Relaxed structures from a DFT study of Ru(C2H4)Cl(CO)3 adsorbed on Ru(0001)

They can include metastable forms and reference structures, such as a clean host or a free molecule. Learned potentials proposed many of the starting structures, and made any amorphous part.

A slab (C5ClH4O3Ru101), relaxed in rev-vdW-DF2 with the first 50 atoms held:
114
Lattice="13.5531 0 0 -6.7765 11.7373 0 0 0 25" pbc="T T F"
Ru 0 1.565 6
Ru 2.711 1.565 6
Ru 5.421 1.565 6
Ru 8.132 1.565 6
Ru 10.842 1.565 6
Ru -1.355 3.912 6
Ru 1.355 3.912 6
Ru 4.066 3.912 6
Ru 6.777 3.912 6
Ru 9.487 3.912 6
Ru -2.711 6.26 6
Ru 0 6.26 6
Ru 2.711 6.26 6
Ru 5.421 6.26 6
Ru 8.132 6.26 6
Ru -4.066 8.607 6
Ru -1.355 8.607 6
Ru 1.355 8.607 6
Ru 4.066 8.607 6
Ru 6.776 8.607 6
Ru -5.421 10.955 6
Ru -2.711 10.955 6
Ru 0 10.955 6
Ru 2.711 10.955 6
Ru 5.421 10.955 6
Ru 1.355 0.782 8.138
Ru 4.066 0.782 8.138
Ru 6.777 0.782 8.138
Ru 9.487 0.782 8.138
Ru 12.198 0.782 8.138
Ru 0 3.13 8.138
Ru 2.711 3.13 8.138
Ru 5.421 3.13 8.138
Ru 8.132 3.13 8.138
Ru 10.843 3.13 8.138
Ru -1.355 5.477 8.138
Ru 1.355 5.477 8.138
Ru 4.066 5.477 8.138
Ru 6.777 5.477 8.138
Ru 9.487 5.477 8.138
Ru -2.711 7.825 8.138
Ru 0 7.825 8.138
Ru 2.711 7.825 8.138
Ru 5.421 7.825 8.138
Ru 8.132 7.825 8.138
Ru -4.066 10.172 8.138
Ru -1.355 10.172 8.138
Ru 1.355 10.172 8.138
Ru 4.066 10.172 8.138
Ru 6.777 10.172 8.138
Ru 5.439 1.567 10.211
Ru -0.008 1.567 10.281
Ru 2.69 1.569 10.254
Ru 8.125 1.555 10.294
Ru 10.838 1.561 10.279
Ru -1.355 3.909 10.277
Ru 1.348 3.913 10.275
Ru 4.057 3.919 10.265
Ru 6.784 3.921 10.264
Ru 9.482 3.919 10.277
Ru -2.709 6.264 10.279
Ru 0.003 6.26 10.28
Ru 2.702 6.263 10.272
Ru 5.42 6.257 10.284
Ru 8.131 6.257 10.271
Ru -4.072 8.612 10.294
Ru -1.357 8.602 10.275
Ru 1.359 8.609 10.286
Ru 4.068 8.608 10.277
Ru 6.775 8.604 10.274
Ru 5.421 10.95 10.28
Ru -5.421 10.95 10.288
Ru -2.711 10.954 10.261
Ru 0.003 10.967 10.287
Ru 2.714 10.955 10.27
Ru 1.313 0.782 12.323
Ru 4.05 0.786 12.324
Ru 9.512 0.784 12.342
Ru 12.194 0.78 12.343
Ru -0.019 3.136 12.341
Ru 5.395 3.09 12.334
Ru 10.844 3.126 12.339
Ru -1.359 5.474 12.338
Ru 1.345 5.49 12.338
Ru 4.043 5.506 12.33
Ru 9.518 5.488 12.342
Ru -2.707 7.807 12.337
Ru 0.005 7.82 12.338
Ru 2.717 7.822 12.345
Ru 5.43 7.818 12.346
Ru 8.117 7.803 12.341
Ru -1.332 10.13 12.326
Ru 1.374 10.145 12.342
Ru 4.071 10.164 12.343
Ru 6.769 10.166 12.342
Ru 2.712 3.137 12.384
Ru 8.194 3.114 12.4
Ru 6.776 5.498 12.43
Ru -4.055 10.155 12.388
Ru 6.792 0.75 12.47
C 6.708 3.901 13.71
C 4.035 0.071 14.185
C 6.883 0.495 14.563
Ru 5.232 1.603 14.585
O -3.339 10.837 14.627
Cl 3.181 3.124 14.759
O 6.625 3.565 14.895
O 0.844 11.664 15.298
C 4.745 0.783 16.719
H -1.586 11.525 16.749
H 3.659 0.829 16.805
C 5.516 1.912 16.863
H 6.596 1.843 16.997
H 5.062 2.885 17.052

A slab (C5ClH4O3Ru101), relaxed in rev-vdW-DF2 with the first 50 atoms held:
114
Lattice="13.5531 0 0 -6.7765 11.7373 0 0 0 25" pbc="T T F"
Ru 0 1.565 6
Ru 2.711 1.565 6
Ru 5.421 1.565 6
Ru 8.132 1.565 6
Ru 10.842 1.565 6
Ru -1.355 3.912 6
Ru 1.355 3.912 6
Ru 4.066 3.912 6
Ru 6.777 3.912 6
Ru 9.487 3.912 6
Ru -2.711 6.26 6
Ru 0 6.26 6
Ru 2.711 6.26 6
Ru 5.421 6.26 6
Ru 8.132 6.26 6
Ru -4.066 8.607 6
Ru -1.355 8.607 6
Ru 1.355 8.607 6
Ru 4.066 8.607 6
Ru 6.776 8.607 6
Ru -5.421 10.955 6
Ru -2.711 10.955 6
Ru 0 10.955 6
Ru 2.711 10.955 6
Ru 5.421 10.955 6
Ru 1.355 0.782 8.138
Ru 4.066 0.782 8.138
Ru 6.777 0.782 8.138
Ru 9.487 0.782 8.138
Ru 12.198 0.782 8.138
Ru 0 3.13 8.138
Ru 2.711 3.13 8.138
Ru 5.421 3.13 8.138
Ru 8.132 3.13 8.138
Ru 10.843 3.13 8.138
Ru -1.355 5.477 8.138
Ru 1.355 5.477 8.138
Ru 4.066 5.477 8.138
Ru 6.777 5.477 8.138
Ru 9.487 5.477 8.138
Ru -2.711 7.825 8.138
Ru 0 7.825 8.138
Ru 2.711 7.825 8.138
Ru 5.421 7.825 8.138
Ru 8.132 7.825 8.138
Ru -4.066 10.172 8.138
Ru -1.355 10.172 8.138
Ru 1.355 10.172 8.138
Ru 4.066 10.172 8.138
Ru 6.777 10.172 8.138
Ru 6.778 8.617 10.232
Ru 0.002 1.567 10.274
Ru 2.707 1.567 10.283
Ru 5.417 1.569 10.284
Ru 8.132 1.572 10.276
Ru 10.845 1.569 10.281
Ru -1.352 3.912 10.275
Ru 1.352 3.916 10.276
Ru 4.066 3.908 10.271
Ru 6.782 3.913 10.277
Ru 9.488 3.912 10.277
Ru 5.423 6.25 10.26
Ru -2.713 6.261 10.283
Ru 0.006 6.26 10.27
Ru 2.71 6.26 10.279
Ru 8.137 6.25 10.26
Ru -4.076 8.606 10.273
Ru -1.359 8.607 10.27
Ru 1.355 8.613 10.262
Ru 4.055 8.61 10.262
Ru 2.702 10.95 10.275
Ru 5.43 10.95 10.299
Ru -5.426 10.957 10.295
Ru -2.707 10.967 10.275
Ru -0.002 10.955 10.278
Ru 1.364 0.82 12.341
Ru 4.072 0.807 12.336
Ru 6.784 0.783 12.336
Ru 9.486 0.787 12.337
Ru 12.174 0.808 12.341
Ru 0.005 3.135 12.342
Ru 2.708 3.137 12.343
Ru 5.414 3.118 12.336
Ru 8.134 3.116 12.338
Ru 10.841 3.142 12.341
Ru -1.346 5.478 12.338
Ru 1.357 5.486 12.343
Ru 4.053 5.451 12.327
Ru 9.519 5.469 12.335
Ru -2.673 7.804 12.326
Ru 0.013 7.826 12.334
Ru 5.441 7.818 12.336
Ru -1.328 10.176 12.328
Ru 1.324 10.192 12.341
Ru 6.775 5.492 12.386
Ru 2.674 7.811 12.415
Ru 8.143 7.822 12.399
Ru -4.008 10.186 12.368
Ru 4.03 10.235 12.396
Ru 6.747 10.232 12.474
C 4.053 8.546 13.703
C -5.016 8.828 14.108
O -4.06 9.515 14.493
C 6.541 10.516 14.547
Ru 6.652 8.521 14.593
Cl 6.555 5.953 14.744
O 4.347 8.63 14.904
O 6.438 11.439 15.284
H 8.211 7.453 16.689
C 7.71 8.422 16.657
H -5.2 9.301 16.718
C 6.349 8.529 16.856
H 5.735 7.645 17.039
H 5.888 9.493 17.073

A slab (C5ClH4O3Ru101), relaxed in rev-vdW-DF2 with the first 50 atoms held:
114
Lattice="13.5531 0 0 -6.7765 11.7373 0 0 0 25" pbc="T T F"
Ru 0 1.565 6
Ru 2.711 1.565 6
Ru 5.421 1.565 6
Ru 8.132 1.565 6
Ru 10.842 1.565 6
Ru -1.355 3.912 6
Ru 1.355 3.912 6
Ru 4.066 3.912 6
Ru 6.777 3.912 6
Ru 9.487 3.912 6
Ru -2.711 6.26 6
Ru 0 6.26 6
Ru 2.711 6.26 6
Ru 5.421 6.26 6
Ru 8.132 6.26 6
Ru -4.066 8.607 6
Ru -1.355 8.607 6
Ru 1.355 8.607 6
Ru 4.066 8.607 6
Ru 6.776 8.607 6
Ru -5.421 10.955 6
Ru -2.711 10.955 6
Ru 0 10.955 6
Ru 2.711 10.955 6
Ru 5.421 10.955 6
Ru 1.355 0.782 8.138
Ru 4.066 0.782 8.138
Ru 6.777 0.782 8.138
Ru 9.487 0.782 8.138
Ru 12.198 0.782 8.138
Ru 0 3.13 8.138
Ru 2.711 3.13 8.138
Ru 5.421 3.13 8.138
Ru 8.132 3.13 8.138
Ru 10.843 3.13 8.138
Ru -1.355 5.477 8.138
Ru 1.355 5.477 8.138
Ru 4.066 5.477 8.138
Ru 6.777 5.477 8.138
Ru 9.487 5.477 8.138
Ru -2.711 7.825 8.138
Ru 0 7.825 8.138
Ru 2.711 7.825 8.138
Ru 5.421 7.825 8.138
Ru 8.132 7.825 8.138
Ru -4.066 10.172 8.138
Ru -1.355 10.172 8.138
Ru 1.355 10.172 8.138
Ru 4.066 10.172 8.138
Ru 6.777 10.172 8.138
Ru -4.066 8.62 10.231
Ru -0.003 1.565 10.277
Ru 2.71 1.568 10.274
Ru 5.418 1.565 10.273
Ru 8.133 1.567 10.276
Ru 10.843 1.562 10.289
Ru -1.346 3.906 10.267
Ru 1.356 3.91 10.274
Ru 4.061 3.908 10.271
Ru 6.771 3.908 10.285
Ru 9.473 3.912 10.274
Ru -2.71 6.261 10.262
Ru 0.008 6.264 10.282
Ru 2.708 6.256 10.278
Ru 5.418 6.256 10.281
Ru 8.126 6.27 10.285
Ru -1.333 8.618 10.252
Ru 1.347 8.611 10.272
Ru 4.065 8.607 10.277
Ru 6.772 8.605 10.272
Ru -2.713 10.946 10.286
Ru -0.002 10.947 10.275
Ru -5.423 10.953 10.269
Ru 2.712 10.957 10.277
Ru 5.421 10.958 10.278
Ru 1.357 0.78 12.337
Ru 4.072 0.777 12.337
Ru 6.772 0.775 12.338
Ru 9.476 0.777 12.342
Ru 12.204 0.771 12.342
Ru 0.023 3.108 12.336
Ru 2.702 3.124 12.345
Ru 5.408 3.109 12.335
Ru 8.114 3.076 12.338
Ru 10.843 3.097 12.333
Ru -1.345 5.448 12.336
Ru 1.373 5.484 12.341
Ru 4.041 5.472 12.335
Ru -2.75 7.828 12.335
Ru 2.7 7.823 12.338
Ru 5.381 7.848 12.33
Ru -4.1 10.183 12.339
Ru 1.388 10.187 12.341
Ru 4.064 10.166 12.34
Ru 6.77 10.175 12.338
Ru 6.74 5.454 12.373
Ru 9.521 5.47 12.368
Ru 0.029 7.812 12.417
Ru 8.121 7.853 12.447
Ru -1.358 10.212 12.426
C -1.418 8.569 13.722
C 8.019 6.662 14.085
Cl -2.593 5.12 14.426
O 7.144 5.882 14.494
Ru -3.828 7.449 14.791
O -1.639 8.427 14.931
C -4.632 9.024 15.274
O -5.141 9.968 15.721
H 9.064 5.356 16.48
C 9.056 6.429 16.678
H -2.352 6.61 16.921
C -3.316 7.123 16.936
H 8.089 6.836 16.977
H -3.328 8.082 17.456

A slab (C5ClH4O3Ru101), relaxed in rev-vdW-DF2 with the first 50 atoms held:
114
Lattice="13.5531 0 0 -6.7765 11.7373 0 0 0 25" pbc="T T F"
Ru 0 1.565 6
Ru 2.711 1.565 6
Ru 5.421 1.565 6
Ru 8.132 1.565 6
Ru 10.842 1.565 6
Ru -1.355 3.912 6
Ru 1.355 3.912 6
Ru 4.066 3.912 6
Ru 6.777 3.912 6
Ru 9.487 3.912 6
Ru -2.711 6.26 6
Ru 0 6.26 6
Ru 2.711 6.26 6
Ru 5.421 6.26 6
Ru 8.132 6.26 6
Ru -4.066 8.607 6
Ru -1.355 8.607 6
Ru 1.355 8.607 6
Ru 4.066 8.607 6
Ru 6.776 8.607 6
Ru -5.421 10.955 6
Ru -2.711 10.955 6
Ru 0 10.955 6
Ru 2.711 10.955 6
Ru 5.421 10.955 6
Ru 1.355 0.782 8.138
Ru 4.066 0.782 8.138
Ru 6.777 0.782 8.138
Ru 9.487 0.782 8.138
Ru 12.198 0.782 8.138
Ru 0 3.13 8.138
Ru 2.711 3.13 8.138
Ru 5.421 3.13 8.138
Ru 8.132 3.13 8.138
Ru 10.843 3.13 8.138
Ru -1.355 5.477 8.138
Ru 1.355 5.477 8.138
Ru 4.066 5.477 8.138
Ru 6.777 5.477 8.138
Ru 9.487 5.477 8.138
Ru -2.711 7.825 8.138
Ru 0 7.825 8.138
Ru 2.711 7.825 8.138
Ru 5.421 7.825 8.138
Ru 8.132 7.825 8.138
Ru -4.066 10.172 8.138
Ru -1.355 10.172 8.138
Ru 1.355 10.172 8.138
Ru 4.066 10.172 8.138
Ru 6.777 10.172 8.138
Ru -0.003 1.568 10.275
Ru 2.711 1.56 10.276
Ru 5.418 1.557 10.276
Ru 8.132 1.57 10.272
Ru 10.842 1.56 10.268
Ru -1.351 3.911 10.274
Ru 1.341 3.904 10.268
Ru 4.07 3.898 10.272
Ru 6.787 3.921 10.278
Ru 9.477 3.917 10.283
Ru -2.715 6.256 10.277
Ru -0.012 6.266 10.268
Ru 2.71 6.27 10.274
Ru 5.425 6.254 10.29
Ru 8.13 6.25 10.268
Ru -4.05 8.61 10.261
Ru -1.356 8.606 10.275
Ru 1.358 8.617 10.271
Ru 4.059 8.626 10.262
Ru 6.779 8.611 10.26
Ru 5.415 10.947 10.277
Ru -5.419 10.959 10.268
Ru -2.713 10.959 10.283
Ru 0 10.957 10.276
Ru 2.713 10.954 10.273
Ru 1.348 0.77 12.336
Ru 4.057 0.759 12.333
Ru 6.787 0.76 12.329
Ru 9.494 0.777 12.338
Ru 12.191 0.773 12.34
Ru -0.04 3.102 12.337
Ru 2.68 3.122 12.341
Ru 8.175 3.112 12.34
Ru 10.844 3.122 12.337
Ru 9.515 5.445 12.341
Ru -1.377 5.479 12.335
Ru 1.337 5.485 12.34
Ru 4.022 5.459 12.331
Ru -2.688 7.832 12.328
Ru 0 7.832 12.333
Ru 8.185 7.847 12.343
Ru -4.056 10.19 12.326
Ru -1.349 10.167 12.337
Ru 1.321 10.188 12.34
Ru 6.799 10.226 12.324
Ru 5.452 3.073 12.365
Ru 2.645 7.836 12.394
Ru 5.451 7.829 12.421
Ru 4.06 10.193 12.449
Ru 6.771 5.469 12.547
C 4.062 8.599 13.75
C 6.84 7.286 14.035
C 5.816 4.585 14.194
Cl 2.575 4.682 14.295
O 5.666 3.412 14.545
O 7.849 7.814 14.525
Ru 5.258 6.379 14.653
O 4.037 8.227 14.951
H 6.931 5.45 16.69
C 6.161 6.223 16.683
H 4.496 4.847 16.822
C 4.808 5.893 16.764
H 6.505 7.229 16.931
H 4.073 6.633 17.087
